Relaxed structures: Cu6Sn5 with Ni on 5 of 12 Cu sites

The cell and atoms relaxed within their starting symmetry. The learned potential PET-MAD chose the sites of any additives.

The crystal (Cu7Ni5Sn10), relaxed in r2SCAN:
22
Lattice="6.5511 0.0423 0.0337 2.6113 5.9854 0.0376 1.3008 0.8621 9.5055" pbc="T T T"
Cu 9.15 6.005 0.082
Sn 5.014 4.7 0.457
Ni 1.932 1.273 0.986
Sn 8.047 3.879 1.47
Cu 3.875 2.656 1.943
Sn 6.19 1.455 2.368
Ni 3.496 5.215 2.427
Ni 5.831 3.939 2.883
Sn 2.966 0.542 3.308
Cu 7.868 5.212 3.839
Sn 3.652 3.721 4.455
Cu 7.191 0.476 4.785
Sn 6.81 3.176 5.136
Cu 2.564 1.699 5.715
Sn 7.457 6.368 6.212
Ni 4.63 2.957 6.698
Ni 6.924 1.655 7.181
Sn 4.348 5.459 7.154
Cu 6.627 4.237 7.662
Sn 2.443 2.915 8.143
Cu 8.557 5.601 8.566
Sn 5.426 2.258 9.152
